Relaxed crystal structures

(NH4)2Zn2P6O18·8H2O (P-1), relaxed in r2SCAN+rVV10:
{"group": "P-1", "cell": {"a": 7.232, "b": 8.604, "c": 10.27, "alpha": 71.26, "beta": 75.7, "gamma": 68.49}, "sites": [["N", "2i", 0.126, 0.2104, 0.5803], ["H", "2i", 0.0276, 0.748, 0.3937], ["H", "2i", 0.1841, 0.3046, 0.5767], ["H", "2i", 0.1651, 0.1763, 0.4874], ["H", "2i", 0.1965, 0.6597, 0.0602], ["H", "2i", 0.1857, 0.1018, 0.6557], ["H", "2i", 0.2663, 0.5435, 0.3061], ["H", "2i", 0.3393, 0.8207, 0.8088], ["H", "2i", 0.3346, 0.771, 0.0426], ["H", "2i", 0.3786, 0.8436, 0.4376], ["H", "2i", 0.3817, 0.6811, 0.2619], ["H", "2i", 0.4291, 0.78, 0.5899], ["H", "2i", 0.4876, 0.1075, 0.2846], ["Zn", "1a", 0, 0, 0], ["Zn", "1h", 0.5, 0.5, 0.5], ["P", "2i", 0.0732, 0.5284, 0.758], ["P", "2i", 0.1371, 0.1137, 0.2245], ["P", "2i", 0.3031, 0.2231, 0.9321], ["O", "2i", 0.0612, -0.0046, 0.1898], ["O", "2i", 0.0534, 0.7187, 0.761], ["O", "2i", 0.1284, 0.4923, 0.2215], ["O", "2i", 0.1759, 0.4248, 0.8966], ["O", "2i", 0.2016, 0.1252, 0.8935], ["O", "2i", 0.2411, 0.0534, 0.3489], ["O", "2i", 0.2202, 0.4852, 0.6342], ["O", "2i", 0.2342, 0.76, -0.0017], ["O", "2i", 0.2869, 0.1873, 0.0963], ["O", "2i", 0.3209, 0.607, 0.3435], ["O", "2i", 0.3897, 0.8718, 0.7134], ["O", "2i", 0.4624, 0.7464, 0.5006], ["O", "2i", 0.4815, 0.7993, 0.1255]]}

ZnSO4 (Pnma), relaxed in r2SCAN+rVV10:
{"group": "Pnma", "cell": {"a": 8.602, "b": 6.617, "c": 4.729}, "sites": [["Zn", "4a", 0, 0, 0], ["S", "4c", 0.1792, 0.25, 0.4738], ["O", "4c", 0.1283, 0.25, 0.7738], ["O", "4c", 0.3538, 0.25, 0.4517], ["O", "8d", 0.125, 0.0643, 0.337]]}

ZnB4O7 (Cmcm), relaxed in r2SCAN+rVV10:
{"group": "Cmcm", "cell": {"a": 10.798, "b": 6.464, "c": 5.153}, "sites": [["Zn", "4c", 0, 0.2343, 0.75], ["B", "8e", 0.2976, 0, 0], ["B", "8g", 0.1174, 0.1914, 0.25], ["O", "16h", 0.1278, 0.3166, 0.0216], ["O", "8g", 0.2201, 0.0234, 0.25], ["O", "4c", 0, 0.0772, 0.25]]}

Zn4B6O12S (I-43m), relaxed in r2SCAN+rVV10:
{"group": "I-43m", "cell": {"a": 7.606}, "sites": [["Zn", "8c", 0.1708, 0.1708, 0.1708], ["B", "12d", 0.25, 0.5, 0], ["O", "24g", 0.1428, 0.1428, 0.4246], ["S", "2a", 0, 0, 0]]}

Mg14ZnO15 (I4/m), relaxed in r2SCAN+rVV10:
{"group": "I4/m", "cell": {"a": 6.64, "c": 12.599}, "sites": [["Zn", "2a", 0, 0, 0], ["Mg", "8h", 0.2, 0.398, 0], ["Mg", "4e", 0, 0, 0.3343], ["Mg", "16i", 0.2001, 0.4002, 0.3333], ["O", "4e", 0, 0, 0.1689], ["O", "2b", 0, 0, 0.5], ["O", "16i", 0.1997, 0.3994, 0.1665], ["O", "8h", 0.3034, 0.1011, 0]]}

MgZn2(CO3)3 (C2/c), relaxed in r2SCAN+rVV10:
{"group": "C2/c", "cell": {"a": 23.894, "b": 4.636, "c": 5.626, "beta": 117.55}, "sites": [["Mg", "4c", 0.25, 0.25, 0], ["Zn", "8f", 0.4165, 0.2506, 0.1664], ["C", "8f", 0.3332, 0.2497, 0.5825], ["C", "4e", 0, 0.25, 0.25], ["O", "8f", 0.3325, 0.5268, 0.5833], ["O", "8f", 0.3797, 0.1124, 0.7674], ["O", "8f", 0.2873, 0.11, 0.3978], ["O", "4e", 0, 0.527, 0.25], ["O", "8f", 0.4538, 0.3888, 0.5651]]}
